Relaxed surfaces of TiTa3 (Cmmm)

Miller indices refer to the conventional cell with roughly a = 3.3 Å, b = 4.7 Å, c = 9.3 Å. A slab's termination, or an adsorbate's site, needn't be the most stable one. Unless it was free, the lattice is the bulk crystal's, which may come from another functional.

A (001) slab (12 Ta and 4 Ti atoms), relaxed in RPBE with the first 8 atoms held:
16
Lattice="4.6783 0 0 0 6.6725 0 0 0 21.9773" pbc="T T F"
Ti 0 0 6.351
Ti 2.339 1.668 6.351
Ti 0 3.336 6.351
Ti 2.339 5.004 6.351
Ta 2.339 0 8.547
Ta 0 1.668 8.547
Ta 2.339 3.336 8.547
Ta 0 5.004 8.547
Ta 0 0 10.923
Ta 2.339 1.668 10.923
Ta 0 3.336 10.923
Ta 2.339 5.004 10.923
Ta 2.339 0 13.192
Ta 0 1.668 13.192
Ta 2.339 3.336 13.192
Ta 0 5.004 13.192

A (001) slab with H added as an adsorbate (1 H, 24 Ta and 8 Ti atoms), relaxed in RPBE with the first 16 atoms held:
33
Lattice="4.6783 6.6725 0 -4.6783 6.6725 0 0 0 21.9773" pbc="T T F"
Ta 0 1.668 6.296
Ta -2.339 3.336 6.296
Ta 2.339 3.336 6.296
Ta 0 5.004 6.296
Ta -2.339 6.672 6.296
Ta 2.339 6.672 6.296
Ta 0 8.341 6.296
Ta 0 11.677 6.296
Ta 0 0 8.565
Ta 0 3.336 8.565
Ta -2.339 5.004 8.565
Ta 2.339 5.004 8.565
Ta 0 6.672 8.565
Ta -2.339 8.341 8.565
Ta 2.339 8.341 8.565
Ta 0 10.009 8.565
Ta 0.013 1.668 10.937
Ta -2.335 6.676 10.923
Ta -0.009 8.341 10.938
Ta -2.335 10.006 10.923
Ta -0.001 4.967 10.967
Ta 2.318 6.671 10.955
Ta 2.318 10.01 10.955
Ta -0.001 11.714 10.967
Ti -2.031 5.017 13.087
Ti 2.647 4.992 13.087
Ti 0.302 6.644 13.08
Ti -2.031 8.341 13.076
Ti 2.603 8.341 13.14
Ti 0.302 10.037 13.08
Ti 0.251 3.183 13.244
Ti -4.427 6.826 13.244
H -0.462 1.668 14.307

A (001) slab with H added as an adsorbate (1 H, 24 Ta and 8 Ti atoms), relaxed in RPBE with the first 16 atoms held:
33
Lattice="4.6783 6.6725 0 -4.6783 6.6725 0 0 0 21.9773" pbc="T T F"
Ta 0 1.668 6.296
Ta -2.339 3.336 6.296
Ta 2.339 3.336 6.296
Ta 0 5.004 6.296
Ta -2.339 6.672 6.296
Ta 2.339 6.672 6.296
Ta 0 8.341 6.296
Ta 0 11.677 6.296
Ta 0 0 8.565
Ta 0 3.336 8.565
Ta -2.339 5.004 8.565
Ta 2.339 5.004 8.565
Ta 0 6.672 8.565
Ta -2.339 8.341 8.565
Ta 2.339 8.341 8.565
Ta 0 10.009 8.565
Ta 0 1.668 10.923
Ta -2.34 6.677 10.947
Ta 2.34 6.677 10.947
Ta 0 8.341 10.907
Ta -2.34 10.004 10.947
Ta 2.34 10.004 10.947
Ta 0 5.014 10.968
Ta 0 11.667 10.968
Ti -2.339 5.004 13.108
Ti 2.339 5.004 13.108
Ti 0 6.755 13.14
Ti 0 9.926 13.14
Ti 0 0.081 13.179
Ti 0 3.255 13.179
Ti -2.382 8.341 13.168
Ti 2.382 8.341 13.168
H 0 1.668 14.322

A (001) slab with H added as an adsorbate (1 H, 24 Ta and 8 Ti atoms), relaxed in RPBE with the first 16 atoms held:
33
Lattice="4.6783 6.6725 0 -4.6783 6.6725 0 0 0 21.9773" pbc="T T F"
Ti 0 0 6.351
Ti 0 3.336 6.351
Ti -2.339 5.004 6.351
Ti 2.339 5.004 6.351
Ti 0 6.672 6.351
Ti -2.339 8.341 6.351
Ti 2.339 8.341 6.351
Ti 0 10.009 6.351
Ta 0 1.668 8.547
Ta -2.339 3.336 8.547
Ta 2.339 3.336 8.547
Ta 0 5.004 8.547
Ta -2.339 6.672 8.547
Ta 2.339 6.672 8.547
Ta 0 8.341 8.547
Ta 0 11.677 8.547
Ta -0.006 3.331 10.917
Ta -2.335 5.014 10.921
Ta 2.343 4.995 10.921
Ta 0.001 6.665 10.934
Ta 4.672 6.677 10.917
Ta -2.328 8.341 10.933
Ta 2.335 8.341 10.933
Ta 0.001 10.016 10.934
Ta -0.039 1.668 13.176
Ta -2.35 3.383 13.195
Ta -0.013 4.977 13.19
Ta 2.328 6.626 13.195
Ta -2.307 6.704 13.221
Ta 0.061 8.341 13.192
Ta -2.307 9.977 13.221
Ta -0.013 11.705 13.19
H -3.027 8.341 14.276

A (001) slab (24 Ta and 8 Ti atoms), relaxed in RPBE with the first 16 atoms held:
32
Lattice="4.6783 6.6725 0 -4.6783 6.6725 0 0 0 21.9773" pbc="T T F"
Ta 0 1.668 6.296
Ta -2.339 3.336 6.296
Ta 2.339 3.336 6.296
Ta 0 5.004 6.296
Ta -2.339 6.672 6.296
Ta 2.339 6.672 6.296
Ta 0 8.341 6.296
Ta 0 11.677 6.296
Ta 0 0 8.565
Ta 0 3.336 8.565
Ta -2.339 5.004 8.565
Ta 2.339 5.004 8.565
Ta 0 6.672 8.565
Ta -2.339 8.341 8.565
Ta 2.339 8.341 8.565
Ta 0 10.009 8.565
Ta -0.012 1.668 10.946
Ta 2.327 3.336 10.946
Ta -0.012 5.004 10.945
Ta -2.351 6.672 10.946
Ta 2.327 6.673 10.945
Ta -0.012 8.341 10.946
Ta 2.327 10.008 10.945
Ta -0.012 11.677 10.945
Ti 0.37 3.336 13.102
Ti -1.969 5.004 13.102
Ti 2.709 5.005 13.102
Ti -4.308 6.672 13.102
Ti 0.37 6.672 13.102
Ti -1.969 8.341 13.102
Ti 2.71 8.341 13.102
Ti 0.37 10.009 13.102

A (001) slab with N added as an adsorbate (1 N, 24 Ta and 8 Ti atoms), relaxed in RPBE with the first 16 atoms held:
33
Lattice="4.6783 6.6725 0 -4.6783 6.6725 0 0 0 21.9773" pbc="T T F"
Ta 0 1.668 6.296
Ta -2.339 3.336 6.296
Ta 2.339 3.336 6.296
Ta 0 5.004 6.296
Ta -2.339 6.672 6.296
Ta 2.339 6.672 6.296
Ta 0 8.341 6.296
Ta 0 11.677 6.296
Ta 0 0 8.565
Ta 0 3.336 8.565
Ta -2.339 5.004 8.565
Ta 2.339 5.004 8.565
Ta 0 6.672 8.565
Ta -2.339 8.341 8.565
Ta 2.339 8.341 8.565
Ta 0 10.009 8.565
Ta -2.338 3.337 10.938
Ta 2.338 3.337 10.938
Ta 0 5.055 10.903
Ta -2.34 6.672 10.938
Ta 2.34 6.672 10.938
Ta 0 8.341 10.944
Ta 0 11.626 10.903
Ta 0 1.668 11.045
Ti 0 6.665 13.143
Ti -2.6 8.341 13.129
Ti 2.6 8.341 13.129
Ti 0 10.016 13.143
Ti -2.339 5.004 13.159
Ti 2.339 5.004 13.159
Ti 0 3.651 13.287
Ti 0 13.031 13.287
N 0 1.668 13.379

A (001) slab (24 Ta and 8 Ti atoms), relaxed in RPBE with the first 16 atoms held:
32
Lattice="4.6783 6.6725 0 -4.6783 6.6725 0 0 0 21.9773" pbc="T T F"
Ta 0 1.668 6.296
Ta -2.339 3.336 6.296
Ta 2.339 3.336 6.296
Ta 0 5.004 6.296
Ta -2.339 6.672 6.296
Ta 2.339 6.672 6.296
Ta 0 8.341 6.296
Ta 0 11.677 6.296
Ta 0 0 8.565
Ta 0 3.336 8.565
Ta -2.339 5.004 8.565
Ta 2.339 5.004 8.565
Ta 0 6.672 8.565
Ta -2.339 8.341 8.565
Ta 2.339 8.341 8.565
Ta 0 10.009 8.565
Ta -2.339 3.335 10.95
Ta 2.339 3.335 10.95
Ta 0 5.004 10.929
Ta -2.339 6.673 10.95
Ta 2.339 6.673 10.95
Ta 0 11.677 10.929
Ta 0 1.668 10.973
Ta 0 8.341 10.973
Ti 0 3.394 13.149
Ti 0 6.614 13.149
Ti -2.339 8.341 13.126
Ti 2.339 8.341 13.126
Ti 0 10.067 13.149
Ti 0 13.287 13.149
Ti -2.339 5.004 13.166
Ti 2.339 5.004 13.166

A (001) slab with N added as an adsorbate (1 N, 24 Ta and 8 Ti atoms), relaxed in RPBE with the first 16 atoms held:
33
Lattice="4.6783 6.6725 0 -4.6783 6.6725 0 0 0 21.9773" pbc="T T F"
Ta 0 1.668 6.296
Ta -2.339 3.336 6.296
Ta 2.339 3.336 6.296
Ta 0 5.004 6.296
Ta -2.339 6.672 6.296
Ta 2.339 6.672 6.296
Ta 0 8.341 6.296
Ta 0 11.677 6.296
Ta 0 0 8.565
Ta 0 3.336 8.565
Ta -2.339 5.004 8.565
Ta 2.339 5.004 8.565
Ta 0 6.672 8.565
Ta -2.339 8.341 8.565
Ta 2.339 8.341 8.565
Ta 0 10.009 8.565
Ta -0.027 5.004 10.892
Ta -2.363 6.688 10.94
Ta 2.315 9.992 10.94
Ta 0.006 1.694 10.964
Ta 2.355 3.384 10.966
Ta 2.355 6.624 10.965
Ta 0.006 8.315 10.964
Ta 0.022 11.677 10.958
Ti -2.087 5.004 13.065
Ti -4.276 6.739 13.095
Ti 2.699 8.302 13.071
Ti -1.979 8.378 13.072
Ti 0.401 9.942 13.096
Ti 0.326 3.488 13.24
Ti 0.325 6.521 13.238
Ti 2.781 5.007 13.343
N 1.065 5.005 14.178
